Relaxed structures from a DFT study of SiClF adsorbed on Si-terminated NbSi2(10-12)

They can include metastable forms and reference structures, such as a clean host or a free molecule. Learned potentials proposed many of the starting structures, and made any amorphous part.

A slab (ClFNb27Si61), relaxed in rev-vdW-DF2 with the first 45 atoms held:
90
Lattice="14.3393 0 0 -4.658 10.7008 0 0 0 25" pbc="T T F"
Si 10.837 1.617 6
Si 6.56 2.243 6.037
Si -0.275 5.184 6
Si 9.787 5.81 6.037
Si 2.952 8.751 6
Si -1.325 9.377 6.037
Si 13.782 0.504 6.487
Si 2.67 4.071 6.487
Si 5.897 7.638 6.487
Nb 8.364 0.541 6.881
Si 4.105 1.081 6.863
Nb 11.592 4.108 6.881
Si 7.332 4.648 6.863
Nb 0.479 7.674 6.881
Si 10.559 8.215 6.863
Nb 0.284 2.986 7.313
Nb 3.511 6.553 7.313
Nb 6.738 10.12 7.313
Nb 1.702 0.082 7.744
Nb 4.929 3.648 7.744
Nb 8.156 7.215 7.744
Si 9.119 3.031 7.763
Si -1.993 6.598 7.763
Si 1.234 10.165 7.763
Si 12.238 1.901 8.138
Si 1.126 5.468 8.138
Si 4.353 9.035 8.138
Si 6.803 2.023 8.588
Si 2.526 2.649 8.626
Si 10.03 5.59 8.588
Si 5.753 6.216 8.626
Si -1.082 9.157 8.588
Si 8.981 9.783 8.626
Si 9.748 0.911 9.076
Si -1.364 4.478 9.076
Si 1.863 8.045 9.076
Nb 4.331 0.947 9.47
Si 0.071 1.487 9.451
Nb 7.558 4.514 9.47
Si 3.298 5.054 9.451
Nb 10.785 8.081 9.47
Si 6.525 8.621 9.451
Nb 10.589 3.393 9.901
Nb -0.523 6.96 9.901
Nb 2.704 10.526 9.901
Nb 12.005 0.494 10.303
Si 5.091 3.424 10.321
Nb 0.891 4.066 10.311
Si 8.314 6.993 10.322
Nb 4.121 7.624 10.313
Si -2.819 10.555 10.319
Si 8.22 2.313 10.707
Si 11.441 5.875 10.709
Si 0.335 9.42 10.749
Si 2.719 2.428 11.22
Si 12.835 3.064 11.179
Si 1.719 6.642 11.181
Si 9.181 9.567 11.242
Si 4.955 10.197 11.169
Si 5.957 5.999 11.25
Si 5.711 1.321 11.724
Si 8.929 4.901 11.712
Si -2.171 8.475 11.702
Nb 0.304 1.379 12.03
Nb 3.54 4.955 12.036
Nb 6.768 8.516 12.035
Si 10.471 1.893 12.203
Si -0.62 5.43 12.201
Si 2.589 9.019 12.206
Nb 3.349 0.221 12.438
Nb 6.585 3.772 12.412
Nb 9.812 7.351 12.421
Si 12.274 0.216 12.941
Nb 7.996 0.901 12.851
Nb 11.186 4.426 12.853
Nb 0.078 8.003 12.939
Si 1.184 3.749 12.954
Si 4.402 7.368 12.953
Si 4.172 2.676 13.175
Si 7.41 6.208 13.219
Si -3.69 9.784 13.232
Si -2.222 6.765 13.493
Si 12.786 2.572 13.575
Si 8.922 3.291 13.596
Si 1.73 6.145 13.559
Si 4.95 9.748 13.563
Si 1.16 10.444 13.625
Si -0.939 10.46 14.867
Cl -0.544 8.473 15.64
F 3.524 0.556 16.253

A slab (ClFNb27Si61), relaxed in rev-vdW-DF2 with the first 45 atoms held:
90
Lattice="14.3393 0 0 -4.658 10.7008 0 0 0 25" pbc="T T F"
Si 10.837 1.617 6
Si 6.56 2.243 6.037
Si -0.275 5.184 6
Si 9.787 5.81 6.037
Si 2.952 8.751 6
Si -1.325 9.377 6.037
Si 13.782 0.504 6.487
Si 2.67 4.071 6.487
Si 5.897 7.638 6.487
Nb 8.364 0.541 6.881
Si 4.105 1.081 6.863
Nb 11.592 4.108 6.881
Si 7.332 4.648 6.863
Nb 0.479 7.674 6.881
Si 10.559 8.215 6.863
Nb 0.284 2.986 7.313
Nb 3.511 6.553 7.313
Nb 6.738 10.12 7.313
Nb 1.702 0.082 7.744
Nb 4.929 3.648 7.744
Nb 8.156 7.215 7.744
Si 9.119 3.031 7.763
Si -1.993 6.598 7.763
Si 1.234 10.165 7.763
Si 12.238 1.901 8.138
Si 1.126 5.468 8.138
Si 4.353 9.035 8.138
Si 6.803 2.023 8.588
Si 2.526 2.649 8.626
Si 10.03 5.59 8.588
Si 5.753 6.216 8.626
Si -1.082 9.157 8.588
Si 8.981 9.783 8.626
Si 9.748 0.911 9.076
Si -1.364 4.478 9.076
Si 1.863 8.045 9.076
Nb 4.331 0.947 9.47
Si 0.071 1.487 9.451
Nb 7.558 4.514 9.47
Si 3.298 5.054 9.451
Nb 10.785 8.081 9.47
Si 6.525 8.621 9.451
Nb 10.589 3.393 9.901
Nb -0.523 6.96 9.901
Nb 2.704 10.526 9.901
Nb 12.004 0.495 10.311
Si 5.09 3.431 10.322
Nb 0.897 4.063 10.315
Si 8.306 6.989 10.319
Nb 4.122 7.628 10.308
Si -2.8 10.563 10.321
Si 8.217 2.305 10.711
Si 11.44 5.858 10.705
Si 0.336 9.455 10.706
Si 1.735 6.63 11.141
Si 12.834 3.067 11.185
Si 9.177 9.568 11.238
Si 4.951 10.203 11.182
Si 2.722 2.437 11.262
Si 5.954 6.001 11.26
Si 5.712 1.338 11.699
Si 8.932 4.897 11.716
Si -2.16 8.459 11.704
Nb 0.308 1.386 12.037
Nb 3.537 4.944 12.04
Nb 6.767 8.519 12.038
Si 10.46 1.893 12.213
Si -0.663 5.465 12.209
Si 2.578 9.038 12.199
Nb 3.359 0.211 12.402
Nb 6.587 3.775 12.409
Nb 9.807 7.349 12.401
Nb 7.959 0.88 12.869
Nb 11.191 4.441 12.866
Si 4.383 7.372 12.94
Nb 0.112 8.03 12.882
Si 12.272 0.216 12.951
Si 1.127 3.781 12.961
Si 4.205 2.632 13.21
Si 7.428 6.209 13.212
Si -3.703 9.788 13.189
Si 1.701 6.133 13.507
Si 12.782 2.571 13.581
Si 8.913 3.289 13.599
Si -2.275 6.821 13.583
Si 4.931 9.741 13.582
Si 1.04 10.448 13.609
Si -0.634 7.932 15.278
F -1.407 9.064 16.128
Cl -0.33 6.443 16.689

A slab (ClFNb27Si61), relaxed in rev-vdW-DF2 with the first 45 atoms held:
90
Lattice="14.3393 0 0 -4.658 10.7008 0 0 0 25" pbc="T T F"
Si 10.837 1.617 6
Si 6.56 2.243 6.037
Si -0.275 5.184 6
Si 9.787 5.81 6.037
Si 2.952 8.751 6
Si -1.325 9.377 6.037
Si 13.782 0.504 6.487
Si 2.67 4.071 6.487
Si 5.897 7.638 6.487
Nb 8.364 0.541 6.881
Si 4.105 1.081 6.863
Nb 11.592 4.108 6.881
Si 7.332 4.648 6.863
Nb 0.479 7.674 6.881
Si 10.559 8.215 6.863
Nb 0.284 2.986 7.313
Nb 3.511 6.553 7.313
Nb 6.738 10.12 7.313
Nb 1.702 0.082 7.744
Nb 4.929 3.648 7.744
Nb 8.156 7.215 7.744
Si 9.119 3.031 7.763
Si -1.993 6.598 7.763
Si 1.234 10.165 7.763
Si 12.238 1.901 8.138
Si 1.126 5.468 8.138
Si 4.353 9.035 8.138
Si 6.803 2.023 8.588
Si 2.526 2.649 8.626
Si 10.03 5.59 8.588
Si 5.753 6.216 8.626
Si -1.082 9.157 8.588
Si 8.981 9.783 8.626
Si 9.748 0.911 9.076
Si -1.364 4.478 9.076
Si 1.863 8.045 9.076
Nb 4.331 0.947 9.47
Si 0.071 1.487 9.451
Nb 7.558 4.514 9.47
Si 3.298 5.054 9.451
Nb 10.785 8.081 9.47
Si 6.525 8.621 9.451
Nb 10.589 3.393 9.901
Nb -0.523 6.96 9.901
Nb 2.704 10.526 9.901
Nb 12.006 0.489 10.307
Si 5.074 3.427 10.334
Nb 0.892 4.062 10.309
Si 8.317 7.003 10.321
Nb 4.126 7.624 10.302
Si -2.802 10.562 10.324
Si 8.23 2.296 10.71
Si 11.444 5.87 10.713
Si 0.335 9.437 10.71
Si 2.723 2.426 11.237
Si 12.835 3.069 11.179
Si 1.716 6.636 11.179
Si 4.946 10.198 11.178
Si 5.961 5.986 11.273
Si 9.179 9.565 11.26
Si 5.708 1.325 11.704
Si -2.176 8.466 11.709
Si 8.907 4.897 11.752
Nb 0.31 1.387 12.036
Nb 3.523 4.956 12.032
Nb 6.752 8.522 12.041
Si 10.492 1.877 12.19
Si -0.644 5.463 12.214
Si 2.572 9.028 12.202
Nb 3.362 0.21 12.417
Nb 9.819 7.338 12.414
Nb 6.591 3.75 12.451
Si 12.283 0.226 12.948
Nb 7.965 0.876 12.871
Si 1.162 3.8 12.949
Nb 11.188 4.45 12.869
Si 4.358 7.364 12.936
Nb 0.08 8.023 12.866
Si 4.175 2.642 13.219
Si 7.429 6.303 13.245
Si -3.683 9.773 13.213
Si 12.818 2.609 13.578
Si 8.98 3.222 13.583
Si 1.706 6.18 13.579
Si -2.186 6.859 13.593
Si 4.913 9.725 13.58
Si 1.041 10.418 13.603
Si 6.454 4.565 14.867
Cl 4.874 5.395 15.949
F 7.534 4.365 16.058

A slab (ClFNb27Si61), relaxed in rev-vdW-DF2 with the first 45 atoms held:
90
Lattice="14.3393 0 0 -4.658 10.7008 0 0 0 25" pbc="T T F"
Si 10.837 1.617 6
Si 6.56 2.243 6.037
Si -0.275 5.184 6
Si 9.787 5.81 6.037
Si 2.952 8.751 6
Si -1.325 9.377 6.037
Si 13.782 0.504 6.487
Si 2.67 4.071 6.487
Si 5.897 7.638 6.487
Nb 8.364 0.541 6.881
Si 4.105 1.081 6.863
Nb 11.592 4.108 6.881
Si 7.332 4.648 6.863
Nb 0.479 7.674 6.881
Si 10.559 8.215 6.863
Nb 0.284 2.986 7.313
Nb 3.511 6.553 7.313
Nb 6.738 10.12 7.313
Nb 1.702 0.082 7.744
Nb 4.929 3.648 7.744
Nb 8.156 7.215 7.744
Si 9.119 3.031 7.763
Si -1.993 6.598 7.763
Si 1.234 10.165 7.763
Si 12.238 1.901 8.138
Si 1.126 5.468 8.138
Si 4.353 9.035 8.138
Si 6.803 2.023 8.588
Si 2.526 2.649 8.626
Si 10.03 5.59 8.588
Si 5.753 6.216 8.626
Si -1.082 9.157 8.588
Si 8.981 9.783 8.626
Si 9.748 0.911 9.076
Si -1.364 4.478 9.076
Si 1.863 8.045 9.076
Nb 4.331 0.947 9.47
Si 0.071 1.487 9.451
Nb 7.558 4.514 9.47
Si 3.298 5.054 9.451
Nb 10.785 8.081 9.47
Si 6.525 8.621 9.451
Nb 10.589 3.393 9.901
Nb -0.523 6.96 9.901
Nb 2.704 10.526 9.901
Nb 12.004 0.496 10.311
Si 5.09 3.431 10.322
Nb 0.897 4.063 10.315
Si 8.306 6.989 10.32
Nb 4.121 7.628 10.308
Si -2.798 10.562 10.321
Si 8.217 2.305 10.712
Si 11.44 5.858 10.706
Si 0.336 9.455 10.708
Si 1.735 6.631 11.144
Si 12.833 3.067 11.184
Si 9.175 9.565 11.233
Si 4.951 10.203 11.181
Si 2.723 2.437 11.261
Si 5.954 6.001 11.261
Si 5.712 1.338 11.698
Si 8.933 4.897 11.716
Si -2.162 8.459 11.707
Nb 0.307 1.385 12.036
Nb 3.537 4.944 12.04
Nb 6.766 8.519 12.038
Si 10.459 1.893 12.213
Si -0.663 5.465 12.207
Si 2.577 9.038 12.199
Nb 3.358 0.211 12.404
Nb 6.587 3.775 12.409
Nb 9.808 7.35 12.402
Nb 7.958 0.88 12.87
Nb 11.192 4.442 12.868
Si 4.381 7.372 12.94
Nb 0.111 8.028 12.885
Si 12.272 0.216 12.951
Si 1.129 3.779 12.96
Si 4.204 2.631 13.21
Si 7.428 6.209 13.213
Si -3.716 9.79 13.184
Si 1.696 6.129 13.51
Si 12.782 2.571 13.581
Si 8.913 3.289 13.599
Si -2.271 6.821 13.587
Si 4.931 9.741 13.581
Si 1.039 10.45 13.611
Si -0.618 7.99 15.283
F -0.299 6.844 16.373
Cl -1.64 9.392 16.417

A slab (ClFNb27Si61), relaxed in rev-vdW-DF2 with the first 45 atoms held:
90
Lattice="14.3393 0 0 -4.658 10.7008 0 0 0 25" pbc="T T F"
Si 10.837 1.617 6
Si 6.56 2.243 6.037
Si -0.275 5.184 6
Si 9.787 5.81 6.037
Si 2.952 8.751 6
Si -1.325 9.377 6.037
Si 13.782 0.504 6.487
Si 2.67 4.071 6.487
Si 5.897 7.638 6.487
Nb 8.364 0.541 6.881
Si 4.105 1.081 6.863
Nb 11.592 4.108 6.881
Si 7.332 4.648 6.863
Nb 0.479 7.674 6.881
Si 10.559 8.215 6.863
Nb 0.284 2.986 7.313
Nb 3.511 6.553 7.313
Nb 6.738 10.12 7.313
Nb 1.702 0.082 7.744
Nb 4.929 3.648 7.744
Nb 8.156 7.215 7.744
Si 9.119 3.031 7.763
Si -1.993 6.598 7.763
Si 1.234 10.165 7.763
Si 12.238 1.901 8.138
Si 1.126 5.468 8.138
Si 4.353 9.035 8.138
Si 6.803 2.023 8.588
Si 2.526 2.649 8.626
Si 10.03 5.59 8.588
Si 5.753 6.216 8.626
Si -1.082 9.157 8.588
Si 8.981 9.783 8.626
Si 9.748 0.911 9.076
Si -1.364 4.478 9.076
Si 1.863 8.045 9.076
Nb 4.331 0.947 9.47
Si 0.071 1.487 9.451
Nb 7.558 4.514 9.47
Si 3.298 5.054 9.451
Nb 10.785 8.081 9.47
Si 6.525 8.621 9.451
Nb 10.589 3.393 9.901
Nb -0.523 6.96 9.901
Nb 2.704 10.526 9.901
Nb 12.01 0.485 10.309
Si 5.077 3.422 10.32
Nb 0.891 4.057 10.303
Nb 4.113 7.62 10.314
Si -2.787 10.563 10.317
Si 8.318 6.999 10.372
Si 8.233 2.302 10.708
Si 11.463 5.865 10.706
Si 0.333 9.439 10.71
Si 6.024 6 11.107
Si 12.831 3.057 11.174
Si 1.726 6.617 11.171
Si 9.229 9.555 11.174
Si 4.96 10.193 11.198
Si 2.728 2.438 11.258
Si 5.706 1.321 11.707
Si 8.928 4.891 11.697
Si -2.187 8.453 11.744
Nb 0.305 1.379 12.044
Nb 3.574 4.958 12.065
Nb 6.763 8.489 12.133
Si 10.449 1.89 12.222
Si -0.63 5.449 12.195
Si 2.549 9.065 12.185
Nb 3.351 0.205 12.412
Nb 6.572 3.753 12.406
Nb 9.875 7.349 12.42
Si 12.287 0.297 12.908
Nb 7.968 0.886 12.86
Si 1.187 3.821 12.941
Nb 11.2 4.459 12.861
Nb 0.091 8.022 12.863
Si 4.331 7.394 12.95
Si 4.197 2.602 13.22
Si -3.767 9.801 13.227
Si 6.401 6.094 13.447
Si 12.863 2.665 13.592
Si 8.933 3.277 13.607
Si 1.76 6.228 13.577
Si -2.115 6.807 13.61
Si 4.853 9.718 13.623
Si 1.023 10.428 13.603
Si 8.354 8.594 14.19
F 9.02 7.096 14.696
Cl 8.08 9.459 16.063
